Relaxed structures: amorphous Fe58P21Si11Cr10

A learned potential made each cell by melting and quenching, and DFT then relaxed it at 0 K.

A cell of the glass, with its volume free (Cr10Fe57P20Si11), relaxed in r2SCAN:
98
Lattice="10.5775 0 0 0 10.5775 0 0 0 10.5775" pbc="T T T"
Fe 2.477 0.316 0.074
Fe 5.309 1.086 0.136
Cr 3.753 4.937 0.227
P 8.036 6.441 0.239
Si 2.004 8.557 0.294
Fe 10.489 7.215 0.361
Cr 0.263 2.065 0.523
P 8.662 2.792 0.527
Fe 8.468 8.561 0.503
Si 5.079 6.811 0.568
Si 1.244 5.113 0.73
Cr 4.465 9.129 0.743
Fe 0.2 10.014 0.755
Cr 2.418 2.822 0.921
P 6.794 9.933 0.966
Fe 9.433 4.83 1.065
Fe 6.654 4.939 1.304
Fe 4.761 3.084 1.548
Fe 2.854 6.882 1.517
Fe 7.062 1.688 1.821
P 3.742 0.954 1.899
Fe 6.591 7.733 2.015
P 10.014 8.483 2.149
Fe 1.511 0.917 2.443
Fe 2.521 9.303 2.469
Fe 2.557 4.748 2.645
Fe 9.64 1.305 2.669
Fe 0.38 3.594 2.704
Fe 0.455 6.236 2.842
Fe 8.224 9.9 2.801
Fe 8.398 3.515 2.867
P 4.388 7.962 2.865
Cr 5.439 10.141 2.852
Fe 4.776 5.592 2.951
Si 6.118 3.52 3.353
Fe 3.209 2.676 3.543
Fe 7.187 5.736 3.567
P 7.732 7.945 3.908
P 1.508 8.031 4.083
Fe 7.215 1.485 4.224
P 1.079 2.016 4.318
Si 9.385 5.017 4.422
Fe 9.861 8.611 4.4
Fe 1.061 10.278 4.633
Fe 5.636 7.8 4.714
Fe 3.543 9.272 4.743
Si 3.295 4.795 4.844
P 9.159 0.257 4.85
Si 5.136 0.539 4.98
Fe 9.478 2.59 5.005
Fe 1.028 4.187 5.066
Fe 4.897 2.951 5.323
Fe 0.314 6.516 5.337
Fe 7.26 9.697 5.327
Fe 7.386 3.962 5.42
Fe 2.913 1.059 5.548
Fe 5.442 5.459 5.558
Cr 8.299 6.941 5.878
P 4.009 7.385 6.276
Cr 1.871 8.185 6.361
Fe 0.766 1.943 6.637
Fe 6.61 1.258 6.679
Fe 3.073 3.41 6.879
Fe 9.309 4.857 6.949
Fe 2.378 5.779 6.881
Fe 9.894 9.111 6.86
P 1.258 10.311 6.884
Fe 4.881 9.723 7.011
P 4.523 1.678 7.247
Fe 6.045 7.496 7.177
P 8.147 2.848 7.332
P 0.779 4.124 7.338
P 7.104 5.536 7.302
Si 7.677 8.977 7.528
Si 0.075 7.014 7.641
Cr 5.823 3.578 7.729
Fe 8.73 0.628 7.754
Fe 2.791 0.713 8.028
Si 3.912 5.017 8.422
P 6.54 0.062 8.651
Fe 8.418 7.064 8.668
Cr 9.989 2.87 8.774
Cr 3.963 7.511 8.759
Fe 1.398 8.94 8.753
Fe 0.247 0.485 8.878
Fe 1.85 4.192 9.248
P 3.671 9.687 9.155
P 1.758 2.056 9.323
Fe 7.201 2.08 9.348
Fe 3.95 2.662 9.337
Fe 10.246 5.415 9.323
Fe 5.966 5.795 9.271
Fe 1.816 6.597 9.32
Si 9.639 9.112 9.255
Fe 7.944 4.424 9.39
Fe 6.372 8.425 9.646
P 5.761 3.638 10.176
Fe 8.711 0.493 10.52

A cell of the glass, with its volume free (Cr10Fe59P22Si11), relaxed in r2SCAN:
102
Lattice="10.7157 0 0 0 10.7157 0 0 0 10.7157" pbc="T T T"
Fe 9.596 6.668 0.064
Fe 8.226 9.284 0.068
Fe 7.108 5.028 0.223
P 4.254 0.261 0.336
Fe 3.304 8.819 0.278
Cr 10.356 0.38 0.428
Fe 5.007 6.811 0.43
Fe 2.099 0.529 0.639
P 6.234 3.01 0.639
Cr 0.343 4.473 1.143
Fe 1.785 7.007 1.128
Si 7.526 7.139 1.221
Fe 6.259 0.219 1.38
P 0.909 2.214 1.52
Fe 4.466 2.121 1.674
Fe 9.77 8.68 1.747
Si 1.409 9.38 1.741
Si 8.54 0.266 1.813
P 5.175 8.735 1.913
Fe 9.377 2.495 1.987
Fe 2.87 3.906 2.025
Fe 5.536 4.619 2.154
Fe 8.421 4.906 2.344
P 3.787 6.079 2.286
Si 10.387 6.384 2.394
Fe 3.769 10.321 2.439
Fe 7.34 9.121 2.498
Fe 6.996 2.505 2.656
Fe 0.197 0.411 3.035
Fe 2.527 1.649 3.102
Fe 5.913 6.997 3.139
Fe 1.676 5.614 3.336
Fe 3.012 8.054 3.296
Si 5.47 0.852 3.503
Fe 8.466 7.185 3.542
Fe 0.298 3.453 3.595
Fe 0.548 8.175 3.665
Fe 7.836 0.637 3.955
Fe 4.732 3.054 3.979
Si 9.282 9.438 4.019
P 2.192 10.223 4.054
Si 8.519 3.247 4.233
P 2.574 3.656 4.313
Fe 6.779 4.985 4.295
Fe 9.669 5.428 4.599
Cr 3.99 5.673 4.747
Fe 7.223 8.76 4.933
Si 9.757 1.289 5.026
Fe 3.869 0.514 5.141
Fe 1.394 1.902 5.248
P 1.691 6.883 5.154
Fe 0.383 10.198 5.359
P 5.73 7.17 5.452
P 6.402 0.09 5.568
Fe 10.181 7.854 5.865
Fe 2.252 8.865 5.919
P 5.948 3.257 5.951
Fe 10.095 3.355 6.043
Fe 1.443 4.743 6.013
Cr 3.674 3.232 6.412
Fe 7.948 4.317 6.371
Fe 7.925 6.857 6.382
Fe 8.827 9.962 6.412
Fe 7.838 1.737 6.5
Fe 5.736 5.406 6.869
Fe 2.216 0.484 6.97
Si 9.942 5.607 6.97
Fe 4.089 7.503 7.024
Fe 6.103 8.981 7.034
P 4.034 9.83 7.049
Cr 5.317 1.084 7.322
Fe 10.534 1.113 7.262
P 3.381 5.415 7.271
P 1.149 2.819 7.411
Fe 1.376 6.81 7.44
Si 0.367 9.395 7.565
Fe 9.187 2.957 8.308
Fe 9.626 7.617 8.417
P 7.891 9.107 8.381
Cr 6.545 3.483 8.51
Fe 2.449 8.805 8.544
Fe 2.443 3.991 8.581
P 7.281 1.209 8.67
P 3.862 2.376 8.67
Cr 8.233 5.388 8.698
Cr 9.323 0.126 8.968
Fe 3.574 0.198 9.01
Fe 0.153 4.9 9.029
P 5.82 5.63 9.15
Si 1.257 0.423 9.183
P 4.692 8.161 9.16
Fe 3.193 6.434 9.451
Fe 5.997 9.968 9.519
Fe 7.021 7.47 9.585
P 0.936 6.919 9.673
Fe 5.5 1.623 9.921
Fe 0.228 2.523 9.936
Cr 0.359 9.046 10.216
Cr 4.443 4.161 10.351
P 9.199 4.143 10.511
P 2.187 4.663 10.598
Fe 8.128 1.944 10.709

A cell of the glass, with its volume free (Cr10Fe57P20Si11), relaxed in r2SCAN:
98
Lattice="10.5496 0 0 0 10.5496 0 0 0 10.5496" pbc="T T T"
Fe 0.287 2.12 0.088
Fe 4.065 9.51 0.202
P 7.24 2.757 0.326
Fe 9.334 3.97 0.445
Fe 8.902 6.289 0.414
Fe 6.741 9.423 0.376
Fe 4.88 4.772 0.827
Fe 4.945 7.167 0.779
Cr 2.397 0.705 0.952
Fe 0.719 6.273 0.996
Si 9.871 8.398 1.022
Si 1.187 4.027 1.234
P 4.225 2.473 1.283
P 7.146 7.311 1.338
P 2.897 8.034 1.42
Fe 10.39 0.075 1.631
Fe 6.271 1.632 1.965
P 5.227 10.224 1.993
P 8.147 0.003 2.092
Fe 7.246 4.269 2.081
Fe 8.934 2.247 2.327
Fe 2.891 5.902 2.354
Fe 0.923 2.266 2.691
Fe 9.824 4.589 2.721
Cr 1.059 8.368 2.701
Fe 9.131 7.045 2.793
Fe 5.846 6.227 2.874
Fe 4.79 3.85 2.997
Fe 3.418 9.516 3.034
Cr 6.903 8.822 3.077
P 1.441 0.112 3.215
Cr 3.394 1.574 3.378
P 0.764 6.26 3.375
P 2.589 3.758 3.467
Fe 9.519 9.37 3.668
P 6.422 2.612 3.897
P 7.995 5.474 3.855
Fe 7.777 0.743 4.246
Fe 5.367 0.235 4.251
Si 4.129 5.688 4.351
Fe 2.757 7.5 4.441
Fe 10.235 1.027 4.538
P 0.067 3.312 4.511
Fe 8.424 3.31 4.639
Cr 6.227 4.768 5.071
Fe 1.491 4.985 5.072
Fe 7.957 7.475 5.096
Fe 5.453 7.617 5.087
Fe 10.467 7.478 5.24
Fe 1.326 9.467 5.179
Si 3.8 9.43 5.382
P 6.898 9.569 5.393
Fe 3.812 3.613 5.502
P 4.014 1.267 5.728
Fe 1.86 2.139 5.674
Fe 9.098 5.374 5.904
Fe 6.156 2.173 6.077
Si 8.468 1.573 6.289
Fe 9.196 9.643 6.283
P 1.963 7.456 6.472
Fe 3.643 5.849 6.619
P 0.606 0.482 6.705
Fe 10.355 3.406 6.805
Cr 6.732 6.167 7.109
Fe 2.74 10.543 7.121
Fe 7.797 3.74 7.152
Fe 0.57 5.852 7.22
Fe 4.332 8.024 7.209
Si 2.289 4.023 7.406
Fe 5.362 4.136 7.387
Fe 7.017 8.653 7.364
Fe 9.053 7.387 7.457
Cr 5.31 10.504 7.494
Fe 3.914 2.24 7.8
Fe 0.592 8.818 7.754
Fe 9.54 0.904 8.181
Fe 1.35 1.944 8.344
Fe 6.806 2.085 8.584
Cr 8.992 5.21 8.587
Fe 2.276 6.672 8.626
P 7.525 10.468 8.577
Si 2.866 8.929 8.779
P 9.628 2.952 8.916
Cr 4.774 6.078 8.996
P 3.312 0.644 9.222
P 5.337 8.442 9.196
Fe 0.868 4.472 9.364
Si 0.039 6.979 9.362
Fe 9.044 8.959 9.387
Si 4.96 3.37 9.515
Fe 7.254 7.212 9.509
Fe 6.893 4.751 9.786
Si 0.322 10.498 9.826
Fe 2.675 2.964 10.134
Fe 5.463 0.956 10.274
Cr 8.493 0.853 10.52
Si 2.819 5.438 10.526
Fe 1.37 8.594 10.455

A cell of the glass, with its volume free (Cr10Fe59P22Si11), relaxed in r2SCAN:
102
Lattice="10.6962 0 0 0 10.6962 0 0 0 10.6962" pbc="T T T"
Si 6.692 2.448 0.013
Fe 6.268 7.627 0.074
Fe 7.545 10.594 0.065
Cr 3.881 0.631 0.31
Fe 10.416 7.784 0.274
P 1.594 9.523 0.447
Cr 6.171 5.007 0.544
Si 10.344 5.489 0.638
Cr 9.065 1.847 0.81
Si 2.763 4.291 0.815
Fe 0.44 3.303 0.902
Fe 1.897 7.226 1.263
Fe 1.194 0.931 1.362
P 4.301 7.635 1.449
Fe 4.779 2.907 1.54
Cr 8.181 8.527 1.729
Fe 5.524 9.494 1.713
Fe 8.197 5.856 1.76
P 9.249 10.587 1.843
Fe 3.945 5.64 2.143
Fe 7.42 3.196 2.17
Fe 0.324 9.304 2.287
Fe 3.005 9.577 2.33
P 4.896 0.867 2.385
Fe 1.26 5.15 2.476
Fe 6.134 6.827 2.548
Fe 7.223 0.618 2.61
Fe 9.662 4.129 2.652
Fe 10.174 6.961 2.729
P 1.2 2.728 2.94
P 5.612 4.421 2.932
Cr 9.914 1.645 3.181
Fe 2.919 1.143 3.372
Cr 3.184 3.787 3.547
P 6.83 9.06 3.559
P 2.71 6.164 3.934
Fe 4.366 7.896 3.92
Fe 9.237 9.482 3.948
Fe 1.294 8.003 4.081
Fe 5.085 10.337 4.227
Fe 0.948 0.078 4.315
P 8.053 2.297 4.3
Fe 7.637 7.122 4.32
Cr 5.57 2.272 4.382
Fe 7.262 4.375 4.435
P 9.158 5.529 4.371
Si 2.932 9.595 4.706
Fe 4.847 5.42 4.827
Fe 0.64 5.549 4.846
Fe 7.473 0.237 5.017
Fe 1.313 2.729 5.202
Fe 9.814 7.511 5.349
Fe 9.564 3.589 5.54
Fe 9.653 1.015 5.662
Fe 3.429 1.008 5.835
Si 3.747 3.388 5.758
Fe 6.571 8.791 5.833
P 10.345 9.56 5.996
Fe 2.595 5.373 6.177
P 4.545 7.097 6.258
P 6.194 4.094 6.366
Si 5.714 0.395 6.492
Fe 4.34 9.232 6.48
P 1.262 0.985 6.58
Fe 7.618 2.321 6.658
Si 1.062 7.255 6.732
Fe 1.749 9.522 6.715
P 0.7 4.234 6.823
P 8.18 7.226 6.808
Fe 6.348 6.21 6.971
Fe 9.941 5.8 7.211
Fe 5.043 2.425 7.339
Si 8.127 10.676 7.427
Fe 10.468 2.321 7.578
Fe 2.436 2.97 7.625
Fe 4.338 4.897 7.719
Si 8.781 4.006 8.017
Fe 10.407 10.674 8.017
Fe 3.071 7.178 8.072
Cr 9.698 8.322 8.069
Cr 6.802 8.783 8.326
P 3.327 9.482 8.331
Fe 6.61 3.935 8.703
P 3.73 1.508 8.825
Fe 6.221 0.987 8.876
Fe 8.491 1.807 9.049
Si 2.385 4.898 9.072
P 5.831 6.151 9.101
Si 0.358 6.44 9.116
Fe 1.293 8.54 9.086
Fe 0.164 4.144 9.183
Fe 1.88 0.233 9.316
Cr 8.243 6.193 9.272
Fe 4.439 3.473 9.817
P 0.003 1.7 9.862
Fe 2.123 2.572 10.084
P 8.398 8.471 10.083
P 5.521 9.792 10.079
Fe 3.918 6.204 10.27
Fe 3.556 8.769 10.393
Fe 10.061 10.168 10.402
Fe 8.624 3.966 10.608
